Relaxed structures: amorphous SiO2/HfO2 with an oxide layer of 75% Tb and 25% Th

Each slab has the added oxide between SiO2 below and HfO2 above. Learned potentials melted, quenched and relaxed it. DFT then relaxed only its middle, for up to 12 steps.

A slab (Hf24O109Si24Tb6Th2), relaxed in r2SCAN:
165
Lattice="10.5 0 0 0 10.5 0 0 0 30" pbc="T T F"
O 2.996 5.014 5.343
O 5.366 3.873 5.744
O 5.246 6.572 5.683
Si 4.455 5.193 6.045
O 0.257 4.085 6.307
O 7.318 8.254 6.278
Si 1.819 4.564 6.41
O 7.016 1.911 6.482
O 10.146 8.079 6.632
Si 5.887 7.631 6.768
O 3.101 0.407 6.864
O 2.465 3.141 6.931
Si 5.922 2.995 7.003
O 4.772 8.794 7.021
O 1.563 6.036 7.074
Si 8.675 8.676 7.116
O 8.685 10.321 7.164
O 2.119 8.527 7.45
Si 8.118 1.306 7.516
Si 0.922 7.451 7.513
Si 3.167 1.871 7.612
O 9.255 2.443 7.627
Si 3.418 9.474 7.597
O 4.248 5.209 7.703
O 4.739 2.2 7.76
Si 10.026 3.853 7.76
O 6.521 4.073 8.094
O 6.17 6.789 8.141
O 9.201 5.213 8.161
O 8.483 7.932 8.541
Si 5.619 5.339 8.614
O 7.323 1.287 8.931
O 0.644 3.569 8.914
O 0.328 7.123 9.006
O 2.486 1.594 9.067
Si 9.276 6.598 9.06
O 3.622 9.763 9.199
Si 2.94 0.398 10.093
O 5.548 5.407 10.197
Si 7.927 1.783 10.397
O 9.054 2.993 10.426
Si 0.192 3.442 10.503
O 8.756 6.393 10.582
O 4.249 0.982 10.817
O 8.641 0.511 11.086
O 0.542 4.964 11.128
O 1.953 10.118 11.119
O 6.591 2.003 11.33
O 1.069 2.474 11.407
O 4.452 3.548 11.57
Si 5.029 2.016 11.691
Si 5.418 4.907 11.721
O 1.675 7.45 11.833
O 9.242 8.702 11.929
Si 8.82 7.141 12.008
O 6.851 4.392 12.29
Si 0.954 6.052 12.275
Si 2.117 8.992 12.321
Si 8.545 10.096 12.395
O 4.666 5.906 12.691
O 7.401 7.088 12.771
O 3.607 9.004 12.922
O 7.02 9.68 12.916
Tb 2.3 3.121 13.047
O 10.005 6.501 12.954
O 4.41 1.671 13.195
O 1.837 5.298 13.416
O 8.966 3.146 13.553
O 1.134 9.415 13.559
O 9.277 0.208 13.699
Si 7.502 3.798 13.661
Si 6.996 8.29 13.793
O 6.558 2.552 14.278
O 1.179 2.179 14.567
Si 4.953 2.421 14.592
O 5.602 8.042 14.588
O 4.07 3.768 14.666
Th 3.904 6.199 14.701
Hf 9.844 1.757 14.797
O 7.358 4.932 14.791
O 8.115 8.408 14.985
Tb 3.985 9.654 14.96
Th 0.053 8.564 15.234
O 2.602 7.904 15.373
O 4.779 1.23 15.643
O 9.996 0.01 16.255
O 8.866 2.707 16.337
Tb 6.841 1.096 16.738
Hf 7.685 4.319 16.668
O 4.977 6.329 16.727
Tb 6.751 7.761 16.801
O 5.448 9.603 16.938
O 6.142 3.166 17.046
O 8.306 6.211 16.95
O 0.198 8.211 17.445
O 8.316 8.64 18.415
Hf 9.977 9.984 18.353
O 8.522 1.081 18.532
O 0.636 1.226 18.507
O 3.171 4.688 18.535
O 5.92 1.002 18.632
O 8.436 4.243 18.622
O 0.481 4.473 18.562
Tb 9.76 6.358 18.589
O 3.291 8.172 18.611
O 3.375 0.924 18.655
Hf 4.359 6.344 18.683
Tb 4.644 2.913 18.803
Hf 4.676 9.817 18.912
Hf 9.952 2.789 18.989
O 5.859 7.781 18.998
O 5.786 5.061 19.211
O 0.856 9.652 19.865
Hf 2.022 1.079 20.108
Hf 1.915 4.598 20.115
O 0.906 6.498 20.137
Hf 7.276 1.065 20.208
Hf 2.099 8.108 20.237
Hf 7.406 8.317 20.203
Hf 7.296 4.431 20.264
O 6.169 2.779 20.417
O 6.081 9.867 20.444
O 0.829 2.824 20.456
O 8.334 6.394 20.478
O 3.291 2.858 20.613
O 3.442 6.358 20.633
O 8.693 2.77 20.665
O 3.35 9.846 20.685
O 8.671 9.912 20.659
O 2.21 1.116 22.32
O 7.461 1.116 22.309
O 2.211 4.595 22.318
O 7.462 4.594 22.31
O 2.224 8.105 22.315
O 7.475 8.105 22.305
O 4.739 1.107 22.515
O 9.991 1.107 22.515
O 4.74 4.6 22.514
O 9.991 4.6 22.516
O 4.75 8.104 22.503
O 10.002 8.103 22.506
Hf 3.623 2.854 22.806
Hf 8.875 2.853 22.799
Hf 3.635 6.353 22.797
Hf 8.887 6.351 22.792
Hf 3.635 9.854 22.799
Hf 8.887 9.854 22.791
Hf 0.965 1.104 23.906
Hf 6.218 1.105 23.898
Hf 0.966 4.6 23.905
Hf 6.218 4.6 23.898
Hf 0.973 8.102 23.899
Hf 6.224 8.103 23.89
O 2.261 2.856 24.287
O 5.07 2.854 24.327
O 7.511 2.854 24.278
O 10.317 2.853 24.329
O 2.269 6.352 24.269
O 5.079 6.358 24.319
O 7.519 6.352 24.261
O 10.328 6.356 24.323
O 10.327 9.85 24.322
O 2.269 9.856 24.271
O 5.08 9.851 24.32
O 7.52 9.856 24.259

A slab (Hf24O109Si24Tb6Th2), relaxed in r2SCAN:
165
Lattice="10.5 0 0 0 10.5 0 0 0 30" pbc="T T F"
O 10.183 8.895 5.461
O 0.717 1.18 5.684
O 9.416 6.224 5.732
O 10.373 3.712 5.81
O 7.665 4.291 6.081
O 4.187 0.811 6.179
O 5.076 3.48 6.224
Si 9.2 7.764 6.227
Si 0.645 10.102 6.156
O 7.568 8.087 6.28
O 2.205 9.547 6.312
O 2.51 2.918 6.361
Si 9.216 4.729 6.386
Si 0.905 2.618 6.487
O 4.89 8.663 6.634
Si 3.995 2.358 6.753
Si 6.223 4.49 6.829
O 5.842 6.102 6.791
Si 3.746 9.859 6.852
Si 6.169 7.696 7.089
O 10.27 10.38 7.489
O 9.73 7.758 7.762
O 9.373 4.705 8.016
O 0.59 2.769 8.107
O 4.166 2.169 8.373
O 6.368 3.982 8.357
Si 9.988 9.17 8.503
O 3.679 10.112 8.472
O 6.127 0.39 8.654
O 6.428 7.874 8.713
Si 10.389 3.931 9.028
Si 4.596 0.791 9.135
O 0.977 9.071 9.123
O 8.571 9.499 9.18
O 0.935 4.902 9.72
Si 7.248 10.216 9.734
Si 6.367 4.553 9.902
O 9.549 3.012 10.069
O 4.814 4.448 10.347
O 6.822 6.074 10.338
Si 6.112 7.586 10.267
O 7.849 0.935 10.686
O 4.473 1.068 10.693
Si 0.947 8.616 10.731
O 6.734 9.062 10.821
O 7.155 3.51 10.871
O 1.408 7.058 10.944
O 4.644 7.531 10.886
Si 8.39 2.484 11.042
Si 1.195 5.429 11.243
O 10.043 8.935 11.399
O 2.09 9.467 11.583
O 2.713 5.008 11.682
Si 4.23 4.539 11.829
O 0.219 4.638 12.219
Si 4.372 1.477 12.25
O 8.954 2.204 12.525
O 4.535 3.093 12.576
O 2.81 1.301 12.685
Tb 9.027 10.337 12.663
Th 3.451 7.573 12.813
O 4.844 5.507 12.956
Si 1.982 10.416 12.98
O 5.444 0.682 13.071
O 0.525 0.543 13.265
O 1.451 6.782 13.508
Tb 0.343 2.966 13.667
O 5.374 8.11 14.006
O 2.763 9.467 13.999
O 8.224 9.58 14.512
Tb 5.422 4.106 14.696
O 1.715 4.438 14.739
Si 0.906 5.859 14.707
O 9.789 5.378 14.784
O 7.121 6.09 14.835
Tb 6.195 10.376 14.899
O 6.728 2.412 15.145
Si 5.883 7.156 15.208
O 9.737 2.099 15.532
Si 8.52 5.823 15.736
O 4.757 6.08 15.704
O 1.713 1.489 16.02
O 1.36 6.669 16.046
O 0.024 10.038 16.173
O 4.092 3.239 16.27
O 6.266 8.332 16.312
O 8.885 7.247 16.357
Si 0.2 1.145 16.474
O 4.788 0.07 16.567
Hf 7.958 2.397 16.627
Hf 8.673 9.229 16.587
O 7.639 0.421 16.744
O 8.032 4.607 16.739
Hf 3.434 1.472 16.946
Tb 2.828 5.126 16.861
Tb 1.173 8.341 17.448
O 0.99 4.224 17.549
Hf 4.855 8.835 17.843
O 3.292 7.288 17.948
O 10.204 1.49 17.992
O 2.879 9.923 17.951
O 6.858 2.558 18.336
O 9.682 9.072 18.37
O 10.353 6.675 18.616
O 6.22 7.165 18.619
O 3.101 1.815 18.863
O 6.16 9.93 19.03
Hf 0.284 4.803 19.193
O 3.126 4.869 19.158
Th 6.773 4.888 19.326
O 9.102 3.7 19.503
Hf 6.353 1.377 19.883
O 1.552 8.537 19.856
Hf 2.825 10.243 19.928
Hf 10.05 1.919 19.999
Hf 3.087 6.85 19.974
O 4.251 8.64 19.977
Hf 9.973 7.963 20.079
O 5.283 3.291 20.152
Hf 3.214 3.213 20.269
O 1.14 3.25 20.295
Hf 6.469 8.155 20.311
O 8.23 1.093 20.532
O 8.064 6.148 20.53
O 1.136 0.629 20.588
O 1.277 6.039 20.64
O 4.902 6.118 20.635
O 8.252 8.808 20.585
O 4.545 0.731 20.657
O 2.978 2.075 22.215
O 6.477 2.073 22.216
O 9.984 2.077 22.217
O 2.976 7.325 22.214
O 6.481 7.321 22.212
O 9.988 7.327 22.215
O 2.974 4.797 22.412
O 6.477 4.795 22.409
O 9.978 4.798 22.409
O 2.979 10.048 22.415
O 6.478 10.045 22.409
O 9.98 10.048 22.414
Hf 1.229 0.663 22.702
Hf 4.727 0.661 22.701
Hf 8.227 0.659 22.701
Hf 1.227 5.914 22.698
Hf 4.725 5.91 22.694
Hf 8.226 5.91 22.696
Hf 2.974 3.325 23.801
Hf 6.474 3.323 23.8
Hf 9.977 3.327 23.801
Hf 2.978 8.573 23.801
Hf 6.478 8.571 23.799
Hf 9.981 8.576 23.803
O 1.228 2.033 24.174
O 4.726 2.028 24.174
O 8.223 2.028 24.172
O 1.224 4.475 24.227
O 4.726 4.469 24.222
O 8.226 4.471 24.223
O 1.228 7.281 24.174
O 4.729 7.276 24.168
O 8.229 7.278 24.168
O 1.23 9.723 24.231
O 4.73 9.718 24.226
O 8.226 9.72 24.227

A slab (Hf24O109Si24Tb6Th2), relaxed in r2SCAN:
165
Lattice="10.5 0 0 0 10.5 0 0 0 30" pbc="T T F"
O 1.71 0.561 5.46
O 2.025 3.406 5.588
O 2.77 6.049 5.85
O 9.518 6.581 5.84
O 8.828 3.955 5.899
O 10.242 9.147 5.934
O 4.935 7.755 5.963
O 2.35 8.626 5.968
Si 1.447 2 6.181
O 10.325 1.927 6.304
Si 1.227 9.735 6.303
O 7.623 1.511 6.409
Si 3.375 7.465 6.418
O 7.717 8.217 6.514
Si 2.111 4.739 6.564
Si 9.323 7.994 6.622
Si 8.882 2.516 6.676
Si 9.522 5.212 6.682
Si 6.15 8.318 6.934
O 5.924 9.937 7.027
O 0.576 4.932 7.062
Si 6.875 0.625 7.575
O 2.175 1.933 7.638
O 3.033 4.495 7.859
O 1.116 10.161 7.893
O 8.635 5.38 8.05
O 3.365 7.484 8.044
O 9.944 7.774 8.128
O 8.842 2.826 8.273
O 5.944 7.46 8.314
O 8.086 10.448 8.42
O 5.98 1.523 8.567
Si 1.67 0.915 8.791
Si 8.258 4.146 9.025
Si 4.543 7.228 9.133
O 6.67 3.954 9.248
O 0.089 1.225 9.378
Si 3.393 4.522 9.388
Si 9.294 0.257 9.578
Si 5.744 2.713 9.622
O 4.179 3.152 9.73
O 4.39 5.734 9.704
Si 9.862 7.749 9.751
O 2.589 0.954 10.066
O 9.858 9.337 10.148
O 2.047 4.554 10.319
O 8.416 7.239 10.269
O 0.622 6.918 10.423
O 4.759 8.214 10.373
O 8.803 4.23 10.536
O 8.357 0.839 10.76
O 6.078 2.223 11.111
Si 1.392 5.778 11.335
Th 6.725 8.065 11.347
Tb 2.546 2.466 11.655
Si 7.27 1.382 11.79
O 2.76 6.353 12.061
O 6.427 0.034 12.283
O 0.462 4.984 12.341
O 5.552 6.198 12.344
O 3.869 3.985 12.468
Tb 8.879 4.461 12.744
Si 4.046 5.545 12.728
O 7.981 2.226 12.938
O 8.116 7.116 13.104
O 3.932 0.221 13.293
O 1.655 1.469 13.329
O 5.596 8.55 13.46
Si 5.431 10.159 13.556
O 8.839 9.708 13.708
Si 2.571 0.516 14.234
Si 8.845 8.183 14.187
O 4.202 5.865 14.359
Hf 6.171 6.73 14.385
O 9.708 3.464 14.568
O 7.084 4.936 14.594
O 1.793 9.618 14.576
O 10.335 7.733 14.659
Th 9.055 1.274 14.876
O 6.018 0.175 14.956
O 7.724 7.888 15.365
Si 1.034 8.482 15.507
O 3.107 1.186 15.617
O 7.186 2.56 15.85
O 2.127 7.36 15.893
Si 7.176 4.164 16.031
O 5.362 7.384 16.114
O 0.273 1.69 16.304
Hf 3.502 6.109 16.328
Tb 0.366 3.833 16.401
O 2.457 4.504 16.437
Tb 5.098 1.754 16.548
Hf 6.506 9.155 16.508
O 8.133 10.386 16.533
O 8.488 4.767 16.788
O 0.527 9.233 16.826
O 5.77 4.425 16.933
O 4.86 10.141 17.123
Tb 1.788 0.395 17.436
O 3.954 6.352 18.41
O 3.65 1.482 18.492
O 10.309 6.63 18.498
O 6.753 9.174 18.549
Tb 8.643 0.136 18.633
O 6.563 1.342 18.575
O 7.127 6.559 18.634
O 10.014 3.639 18.692
Hf 8.873 5.27 18.701
O 0.19 0.869 18.863
Hf 5.609 5.213 18.909
O 3.136 9.214 19.123
Hf 4.921 10.295 19.139
O 7.372 4.161 19.536
O 4.978 3.627 19.945
O 1.788 3.618 20.003
Hf 3.599 7.561 20.11
O 8.889 8.916 20.062
Hf 0.199 2.353 20.151
Hf 6.771 2.425 20.229
Hf 3.311 2.487 20.245
Hf 10.396 7.562 20.183
Hf 7.057 7.867 20.174
O 5.276 8.828 20.512
O 8.651 1.543 20.555
O 5.366 6.352 20.649
O 8.846 6.346 20.677
O 1.78 6.875 20.657
O 5.165 1.134 20.751
O 1.829 1.159 20.788
O 0.003 2.391 22.345
O 0.008 7.637 22.341
O 3.518 7.636 22.346
O 7.025 7.643 22.35
O 3.509 2.388 22.35
O 7.01 2.395 22.356
O 0.013 5.109 22.542
O 3.515 5.109 22.546
O 0.011 10.364 22.535
O 3.517 10.361 22.538
O 7.015 10.364 22.545
O 7.014 5.115 22.553
Hf 1.762 0.976 22.823
Hf 5.265 0.979 22.836
Hf 8.762 0.983 22.83
Hf 1.764 6.222 22.828
Hf 5.265 6.227 22.835
Hf 8.767 6.23 22.832
Hf 0.01 3.639 23.934
Hf 3.51 3.638 23.938
Hf 7.011 3.645 23.942
Hf 0.014 8.891 23.924
Hf 3.516 8.89 23.928
Hf 7.02 8.892 23.934
O 1.755 2.342 24.299
O 5.257 2.345 24.312
O 8.763 2.349 24.308
O 1.764 7.594 24.294
O 5.27 7.595 24.305
O 8.774 7.599 24.307
O 1.765 10.036 24.349
O 1.761 4.785 24.362
O 5.259 4.788 24.366
O 8.764 4.793 24.363
O 5.265 10.036 24.358
O 8.767 10.042 24.356

A slab (Hf24O109Si24Tb6Th2), relaxed in r2SCAN:
165
Lattice="10.5 0 0 0 10.5 0 0 0 29" pbc="T T F"
O 8.546 9.016 5.148
O 9.991 1.163 5.345
O 8.214 6.169 5.378
O 1.482 3.083 5.773
O 9.409 3.753 5.791
Si 7.879 7.685 5.912
Si 9.007 10.452 5.9
O 6.736 4.058 5.974
O 7.59 0.715 6.116
Si 10.462 2.546 6.134
O 2.165 5.665 6.057
O 6.249 7.796 6.067
Si 8.198 4.75 6.221
O 4.088 3.887 6.394
O 3.49 7.952 6.36
Si 2.477 4.132 6.541
O 5.176 10.099 6.583
Si 4.969 8.501 6.805
Si 5.566 3.624 7.022
Si 2.273 7.023 6.955
O 0.841 7.789 7.004
Si 6.334 0.602 7.135
O 9.816 9.944 7.225
O 5.664 2.043 7.335
O 8.616 7.689 7.349
O 10.492 2.224 7.717
Si 10.016 8.405 7.726
O 8.33 4.993 7.837
O 2.137 4.033 8.126
O 5.89 4.426 8.421
O 4.992 8.235 8.394
O 6.987 0.029 8.5
O 2.608 6.528 8.48
Si 7.31 4.896 9.102
O 1.315 0.411 9.178
Si 0.129 1.519 9.169
Si 2.427 5.16 9.248
O 9.989 7.966 9.312
O 9.281 0.739 9.513
O 7.605 6.384 9.736
Si 7.863 0.06 9.861
Si 4.471 8.707 9.852
O 2.816 8.902 10.01
O 4.968 10.26 10.034
O 3.778 4.977 10.094
Si 8.665 7.542 10.218
O 7.352 3.807 10.334
O 1.166 5.094 10.271
O 0.453 2.55 10.422
O 7.937 8.996 10.425
Si 1.949 10.194 10.489
O 4.96 7.791 11.047
O 7.355 0.862 11.138
O 2.924 0.774 11.225
O 5.2 2.133 11.197
Si 4.541 0.659 11.314
Si 1.088 3.802 11.254
Si 6.355 3.23 11.502
O 0.834 9.817 11.599
Si 3.789 4.715 11.691
O 9.189 6.951 11.663
O 2.621 3.535 11.839
O 5.342 4.412 12.066
O 0.249 4.108 12.593
O 3.235 5.928 12.597
O 4.908 10.321 12.666
O 7.351 2.963 12.807
Tb 7.135 10.211 12.928
Tb 4.013 8.069 12.968
Si 8.524 6.867 13.152
O 7.68 8.181 13.393
O 7.671 5.519 13.544
Hf 0.609 9.494 13.538
O 9.293 0.099 13.738
O 1.887 8.005 13.723
Tb 0.038 2.239 13.816
Si 7.452 3.996 14.061
Tb 1.561 5.722 14.086
O 9.811 6.803 14.218
O 1.463 0.569 14.255
O 5.052 7.545 14.732
O 8.827 3.571 14.928
O 6.96 0.607 15.093
O 1.22 3.496 15.116
O 6.229 3.861 15.067
O 3.361 5.103 15.253
O 0.035 9.328 15.743
Hf 8.638 10.324 15.746
O 9.812 1.552 16.045
Th 5.33 5.9 15.964
O 3.46 1.588 16.111
Hf 9.84 7.418 16.153
Hf 2.842 3.471 16.266
O 7.999 8.456 16.257
O 1.23 6.796 16.379
Si 9.11 2.977 16.457
Tb 1.596 0.388 16.587
Tb 5.684 1.684 16.569
O 7.703 2.833 17.259
O 4.687 3.715 17.272
O 10.085 3.739 17.45
O 8.985 6.296 17.498
O 2.726 9.406 17.714
O 5.512 10.105 17.699
O 3.761 6.506 17.782
O 8.373 10.356 17.842
O 6.341 6.813 17.893
Hf 6.959 8.727 18.142
O 2.318 3.217 18.183
Hf 2.008 7.435 18.158
O 0.544 0.999 18.623
O 0.128 8.421 18.559
O 5.84 1.97 18.948
O 0.87 5.856 19.117
Hf 4.205 3.203 19.245
Hf 4.123 9.897 19.192
Hf 7.362 3.154 19.26
Hf 9.561 6.64 19.306
Hf 9.7 10.258 19.298
Th 0.496 3.4 19.371
Hf 4.934 6.455 19.417
O 5.936 4.591 19.532
O 5.588 8.456 19.636
O 3.398 1.289 19.819
O 8.758 4.731 19.844
O 8.384 8.404 19.774
O 8.621 1.571 19.895
O 3.387 4.923 19.946
O 3.101 8.173 19.873
O 4.553 3.111 21.497
O 9.803 3.112 21.504
O 4.555 6.609 21.496
O 9.806 6.608 21.503
O 4.554 10.107 21.496
O 9.806 10.109 21.504
O 2.025 3.114 21.693
O 7.277 3.115 21.696
O 2.027 6.613 21.694
O 7.279 6.615 21.697
O 2.026 10.114 21.695
O 7.278 10.116 21.695
Hf 3.14 1.365 21.98
Hf 8.393 1.365 21.987
Hf 3.141 4.864 21.981
Hf 8.393 4.865 21.989
Hf 3.142 8.364 21.981
Hf 8.394 8.365 21.988
Hf 0.558 3.113 23.087
Hf 5.806 3.114 23.081
Hf 0.558 6.613 23.087
Hf 5.806 6.614 23.082
Hf 0.558 10.113 23.088
Hf 5.805 10.113 23.081
O 1.704 1.365 23.508
O 4.511 1.362 23.451
O 6.952 1.364 23.509
O 9.762 1.365 23.46
O 1.706 4.863 23.507
O 4.513 4.865 23.452
O 6.952 4.863 23.509
O 9.763 4.865 23.463
O 1.704 8.365 23.507
O 4.512 8.361 23.454
O 6.952 8.366 23.509
O 9.764 8.361 23.461

A slab (Hf24O109Si24Tb6Th2), relaxed in r2SCAN:
165
Lattice="10.5 0 0 0 10.5 0 0 0 29" pbc="T T F"
O 1.194 2.421 5.024
O 9.444 0.815 5.383
O 3.773 2.955 5.449
O 1.853 4.984 5.406
O 1.628 7.661 5.501
Si 2.246 3.444 5.741
O 3.962 6.274 5.727
O 5.391 8.342 5.657
O 7.312 9.922 5.682
O 5.031 0.62 5.797
Si 0.433 1.247 5.845
O 1.341 10.381 5.802
O 9.752 8.802 5.972
Si 2.404 6.354 6.096
O 6.418 5.698 6.228
Si 0.856 8.887 6.24
Si 8.786 10.09 6.235
Si 5.823 9.786 6.271
Si 4.861 2.137 6.356
O 6.269 3.005 6.368
Si 5.295 6.881 6.371
Si 6.443 4.4 7.22
O 0.125 1.775 7.349
O 2.088 3.343 7.34
O 2.34 6.485 7.725
O 1.108 8.76 7.837
O 4.353 1.982 7.907
O 5.719 9.681 7.9
O 8.699 10.322 7.85
O 5.27 7.155 7.973
O 5.158 4.375 8.216
Si 0.986 2.712 8.329
O 7.704 4.504 8.251
Si 1.553 7.498 8.739
Si 5.941 8.342 8.828
O 0.121 3.906 8.976
Si 4.69 3.036 9.054
O 0.243 6.651 9.138
O 7.533 8.369 9.175
Si 8.358 9.788 9.36
O 1.269 1.749 9.601
O 3.321 3.08 9.886
Si 7.806 4.456 9.901
Si 0.103 5.232 9.859
O 7.41 0.418 10.021
O 2.276 8.22 10.013
O 5.703 2.396 10.123
O 5.09 8.409 10.168
O 8.122 2.955 10.419
O 9.568 9.567 10.427
O 6.453 5.138 10.491
O 9.114 5.239 10.55
Si 2.491 1.884 10.641
O 3.015 0.366 10.797
Si 7.056 1.782 10.771
O 1.351 5.069 10.86
Si 2.541 9.337 11.196
O 3.944 4.835 11.63
Si 5.513 5.267 11.831
Si 5.188 8.345 11.783
Si 2.411 4.426 11.915
O 10.093 7.43 11.922
Si 10.101 9.02 11.887
O 2.188 2.76 12.025
O 1.175 9.541 12.065
O 3.661 8.765 12.215
O 5.414 6.811 12.282
O 7.018 1.607 12.369
O 6.393 9.168 12.356
O 6.27 4.493 12.989
O 1.733 5.024 13.248
Tb 9.905 5.765 13.18
O 4.507 1.482 13.265
O 9.448 9.551 13.284
Si 6.045 1.445 13.66
Tb 7.451 8.639 14.152
O 8.185 6.452 14.364
O 6.451 0.142 14.617
Tb 3.164 2.303 14.724
O 3.873 4.46 14.72
O 6.326 2.568 14.892
O 0.637 7.104 14.933
O 10.395 4.646 15.136
Th 6.048 5.148 15.111
Hf 1.98 5.35 15.246
Th 0.68 9.456 15.159
O 1.13 1.212 15.334
O 5.718 7.535 15.324
O 9.021 8.692 15.978
O 2.808 9.389 16.031
O 4.24 1.272 16.342
Tb 10.062 2.744 16.309
Tb 9.384 6.372 16.338
Hf 6.25 1.167 16.433
O 2.03 3.713 16.389
O 7.964 4.516 16.378
O 3.111 6.508 16.365
O 8.477 1.003 16.513
Hf 4.18 8.051 16.497
Hf 8.613 9.836 17.604
O 0.557 9.86 17.56
Tb 2.49 0.78 17.714
O 5.808 5.5 17.659
O 6.569 9.868 17.671
O 0.543 5.615 17.791
O 6.2 2.473 17.97
O 0.854 2.304 18.063
Hf 7.367 4.211 18.278
Hf 2.065 4.189 18.393
O 8.939 2.979 18.462
O 4.457 7.995 18.461
O 9.393 8.092 18.715
O 3.35 2.715 18.823
O 8.457 5.656 19.059
O 4.098 0.28 19.159
O 3.264 5.484 19.244
O 9.215 0.286 19.345
Hf 5.079 6.096 19.43
Hf 5.538 9.448 19.519
Hf 5.063 2.177 19.619
Hf 10.265 6.122 19.572
Hf 0.258 9.358 19.564
Hf 10.197 2.087 19.651
O 6.064 4.148 20.012
O 0.752 4.162 20.029
O 1.213 0.622 20.072
O 1.099 7.622 20.117
O 6.299 7.649 20.143
O 6.412 0.684 20.154
O 5.106 2.396 21.733
O 10.356 2.398 21.732
O 5.105 5.899 21.732
O 10.355 5.899 21.731
O 5.105 9.397 21.731
O 10.355 9.4 21.73
O 2.384 2.39 21.928
O 7.634 2.392 21.929
O 2.384 5.889 21.927
O 7.634 5.89 21.93
O 2.384 9.391 21.927
O 7.633 9.391 21.927
Hf 1.27 0.641 22.216
Hf 6.52 0.64 22.215
Hf 1.271 4.14 22.216
Hf 6.521 4.142 22.217
Hf 1.271 7.641 22.214
Hf 6.521 7.641 22.216
Hf 3.856 2.39 23.318
Hf 9.107 2.391 23.317
Hf 3.856 5.89 23.317
Hf 9.107 5.891 23.316
Hf 3.857 9.389 23.316
Hf 9.107 9.39 23.316
O 2.711 0.64 23.742
O 5.152 0.642 23.688
O 7.962 0.641 23.74
O 10.402 0.645 23.689
O 2.711 4.139 23.742
O 5.151 4.145 23.689
O 7.961 4.14 23.744
O 10.402 4.146 23.686
O 2.711 7.639 23.74
O 5.152 7.645 23.689
O 7.962 7.641 23.741
O 10.402 7.646 23.687
